Relaxed structures: Fm-3m LiCl(100) on I41/amd Mg2NF(001)

5 cells of LiCl(100) on 4 of Mg2NF(001), with [031] along [100]; the film is strained by +3.4% and +3.4% in the plane and −2.0% along its normal. The learned potential PET-MAD placed the film on the substrate, for up to three pairs of terminations. DFT then relaxed up to 6 Å on each side of the interface, with the rest of the substrate held and the rest of the film rigid, and the same atoms of each slab alone.

The interface (40 Cl, 32 F, 40 Li, 64 Mg and 32 N atoms), relaxed in r2SCAN+rVV10:
208
Lattice="8.3123 0 0 0 8.3123 0 0 0 51.2" pbc="T T F"
Mg 2.074 2.078 6.548
Mg 6.23 2.078 6.548
Mg 2.074 6.234 6.548
Mg 6.23 6.234 6.548
F 4.154 2.078 6.61
F 8.31 2.078 6.61
F 4.154 6.234 6.61
F 8.31 6.234 6.61
N 2.074 0 6.879
N 6.23 0 6.879
N 2.074 4.156 6.879
N 6.23 4.156 6.879
Mg 4.153 4.154 7.137
Mg 8.309 4.154 7.137
Mg 4.153 8.31 7.137
Mg 8.309 8.31 7.137
Mg 2.076 -0.001 8.976
Mg 6.232 -0.001 8.976
Mg 2.076 4.155 8.976
Mg 6.232 4.155 8.976
N 4.155 0 9.352
N 8.311 0 9.352
F 2.077 2.076 9.408
F 6.233 2.076 9.408
N 4.155 4.156 9.352
N 8.311 4.156 9.352
F 2.077 6.233 9.408
F 6.233 6.233 9.408
Mg 4.154 2.077 9.741
Mg 8.31 2.077 9.741
Mg 4.154 6.234 9.741
Mg 8.31 6.234 9.741
Mg 0 0 11.483
Mg 4.156 0 11.483
Mg 0 4.156 11.483
Mg 4.156 4.156 11.483
F 2.078 0 11.852
F 6.234 0 11.852
N 0 2.078 11.852
N 4.156 2.078 11.852
F 2.078 4.156 11.852
F 6.234 4.156 11.852
N 0 6.234 11.852
N 4.156 6.234 11.852
Mg 2.078 2.078 12.22
Mg 6.234 2.078 12.22
Mg 2.078 6.234 12.22
Mg 6.234 6.234 12.22
Mg 0 2.078 13.979
Mg 4.156 2.078 13.979
Mg 0 6.234 13.979
Mg 4.156 6.234 13.979
F 0 0 14.348
F 4.156 0 14.348
N 2.078 2.078 14.348
N 6.234 2.078 14.348
F 0 4.156 14.348
F 4.156 4.156 14.348
N 2.078 6.234 14.348
N 6.234 6.234 14.348
Mg 2.078 0 14.717
Mg 6.234 0 14.717
Mg 2.078 4.156 14.717
Mg 6.234 4.156 14.717
Mg 2.078 2.078 16.476
Mg 6.234 2.078 16.476
Mg 2.078 6.234 16.476
Mg 6.234 6.234 16.476
N 2.078 0 16.845
N 6.234 0 16.845
F 0 2.078 16.845
F 4.156 2.078 16.845
N 2.078 4.156 16.845
N 6.234 4.156 16.845
F 0 6.234 16.845
F 4.156 6.234 16.845
Mg 0 0 17.213
Mg 4.156 0 17.213
Mg 0 4.156 17.213
Mg 4.156 4.156 17.213
Mg 2.078 0 18.973
Mg 6.234 0 18.973
Mg 2.078 4.156 18.973
Mg 6.234 4.156 18.973
N 0 0 19.341
N 4.156 0 19.341
F 2.078 2.078 19.341
F 6.234 2.078 19.341
N 0 4.156 19.341
N 4.156 4.156 19.341
F 2.078 6.234 19.341
F 6.234 6.234 19.341
Mg 0 2.078 19.71
Mg 4.156 2.078 19.71
Mg 0 6.234 19.71
Mg 4.156 6.234 19.71
Mg 0 0 21.45
Mg 4.156 0 21.461
Mg 0.001 4.156 21.53
Mg 4.156 4.156 21.53
N 0.008 2.055 21.804
N 8.305 6.257 21.804
F 2.084 0.005 21.866
N 4.164 2.06 21.855
N 4.149 6.252 21.855
F 6.229 8.307 21.867
F 2.097 4.162 22.056
F 6.216 4.15 22.057
Mg 2.103 2.031 22.207
Mg 6.228 2.015 22.206
Mg 2.085 6.298 22.206
Mg 6.21 6.282 22.207
F 0 4.157 23.788
Mg 0.014 2.054 23.931
Mg 8.299 6.259 23.931
Mg 4.173 2.069 24.141
F 4.156 4.157 24.097
Mg 4.14 6.244 24.141
F 0 0 24.211
N 6.292 2.069 24.348
Mg 6.27 4.138 24.263
Mg 2.042 4.175 24.264
N 2.021 6.244 24.348
N 2.059 2.108 24.35
N 6.254 6.204 24.351
F 4.157 0 24.534
Mg 2.039 0.022 24.689
Mg 6.275 8.291 24.689
Li 6.535 2.195 26.424
Li 2.031 2.336 26.42
Li 6.28 5.979 26.421
Li 1.779 6.118 26.425
Cl 0.008 4.155 26.761
Cl 4.331 2.428 27.034
Cl 3.983 5.887 27.036
Cl 1.702 0.154 27.106
Cl 6.613 8.161 27.106
Li 4.157 0.002 27.509
Cl 7.498 1.716 29.736
Li 4.906 2.618 29.741
Cl 2.442 3.329 29.725
Cl 5.88 4.988 29.723
Li 3.414 5.702 29.74
Cl 0.824 6.6 29.737
Cl 4.159 0.003 29.794
Li 1.546 0.796 29.809
Li 0.005 4.159 29.786
Li 6.779 7.524 29.809
Li 4.161 0.003 32.231
Cl 1.667 0.834 32.231
Li 7.486 1.665 32.231
Cl 4.992 2.496 32.231
Li 2.498 3.327 32.231
Cl 0.004 4.159 32.231
Li 5.823 4.99 32.231
Cl 3.329 5.821 32.231
Li 0.836 6.652 32.231
Cl 6.654 7.484 32.231
Cl 4.161 0.003 34.722
Li 1.667 0.834 34.722
Cl 7.486 1.665 34.722
Li 4.992 2.496 34.722
Cl 2.498 3.327 34.722
Li 0.004 4.159 34.722
Cl 5.823 4.99 34.722
Li 3.329 5.821 34.722
Cl 0.836 6.652 34.722
Li 6.654 7.484 34.722
Li 4.161 0.003 37.212
Cl 1.667 0.834 37.212
Li 7.486 1.665 37.212
Cl 4.992 2.496 37.212
Li 2.498 3.327 37.212
Cl 0.004 4.159 37.212
Li 5.823 4.99 37.212
Cl 3.329 5.821 37.212
Li 0.836 6.652 37.212
Cl 6.654 7.484 37.212
Cl 4.161 0.003 39.703
Li 1.667 0.834 39.703
Cl 7.486 1.665 39.703
Li 4.992 2.496 39.703
Cl 2.498 3.327 39.703
Li 0.004 4.159 39.703
Cl 5.823 4.99 39.703
Li 3.329 5.821 39.703
Cl 0.836 6.652 39.703
Li 6.654 7.484 39.703
Li 4.175 0.011 42.228
Cl 1.665 0.831 42.167
Li 7.5 1.673 42.228
Cl 4.989 2.493 42.167
Li 2.513 3.335 42.228
Cl 0.002 4.156 42.167
Li 5.838 4.998 42.228
Cl 3.327 5.818 42.167
Li 0.85 6.66 42.228
Cl 6.652 7.481 42.167
Li 1.671 0.837 44.554
Li 4.996 2.499 44.554
Li 0.009 4.162 44.554
Li 3.334 5.824 44.554
Li 6.659 7.487 44.554
Cl 4.161 0 44.729
Cl 7.486 1.662 44.729
Cl 2.499 3.325 44.729
Cl 5.824 4.987 44.729
Cl 0.837 6.65 44.729

The strained slab of Fm-3m LiCl(100) alone (40 Cl and 40 Li atoms), relaxed in r2SCAN+rVV10:
80
Lattice="8.3123 0 0 0 8.3123 0 0 0 30.72" pbc="T T F"
Cl 1.668 0.834 6.598
Cl 4.993 2.496 6.598
Cl 0.005 4.159 6.598
Cl 3.33 5.821 6.598
Cl 6.655 7.484 6.598
Li 4.163 0.004 6.773
Li 7.488 1.667 6.773
Li 2.501 3.329 6.773
Li 5.826 4.992 6.773
Li 0.839 6.654 6.773
Li 1.67 0.836 9.1
Li 4.995 2.499 9.1
Li 0.007 4.161 9.1
Li 3.332 5.824 9.1
Li 6.657 7.486 9.1
Cl 4.162 0.004 9.16
Cl 7.487 1.667 9.16
Cl 2.5 3.329 9.16
Cl 5.825 4.992 9.16
Cl 0.837 6.654 9.16
Li 4.163 0.006 11.624
Cl 1.669 0.837 11.624
Li 7.488 1.668 11.624
Cl 4.994 2.5 11.624
Li 2.5 3.331 11.624
Cl 0.006 4.162 11.624
Li 5.825 4.993 11.624
Cl 3.331 5.824 11.624
Li 0.838 6.656 11.624
Cl 6.656 7.487 11.624
Cl 4.163 0.006 14.114
Li 1.669 0.837 14.114
Cl 7.488 1.668 14.114
Li 4.994 2.5 14.114
Cl 2.5 3.331 14.114
Li 0.006 4.162 14.114
Cl 5.825 4.993 14.114
Li 3.331 5.824 14.114
Cl 0.838 6.656 14.114
Li 6.656 7.487 14.114
Li 4.163 0.006 16.605
Cl 1.669 0.837 16.605
Li 7.488 1.668 16.605
Cl 4.994 2.5 16.605
Li 2.5 3.331 16.605
Cl 0.006 4.162 16.605
Li 5.825 4.993 16.605
Cl 3.331 5.824 16.605
Li 0.838 6.656 16.605
Cl 6.656 7.487 16.605
Cl 4.163 0.006 19.096
Li 1.669 0.837 19.096
Cl 7.488 1.668 19.096
Li 4.994 2.5 19.096
Cl 2.5 3.331 19.096
Li 0.006 4.162 19.096
Cl 5.825 4.993 19.096
Li 3.331 5.824 19.096
Cl 0.838 6.656 19.096
Li 6.656 7.487 19.096
Li 4.177 0.014 21.621
Cl 1.667 0.834 21.56
Li 7.502 1.676 21.621
Cl 4.991 2.497 21.56
Li 2.515 3.339 21.621
Cl 0.004 4.159 21.56
Li 5.84 5.001 21.621
Cl 3.329 5.822 21.56
Li 0.852 6.664 21.621
Cl 6.654 7.484 21.56
Li 1.673 0.84 23.947
Li 4.998 2.502 23.947
Li 0.011 4.165 23.947
Li 3.336 5.827 23.947
Li 6.661 7.49 23.947
Cl 4.163 0.003 24.122
Cl 7.488 1.666 24.122
Cl 2.501 3.328 24.122
Cl 5.826 4.99 24.122
Cl 0.839 6.653 24.122
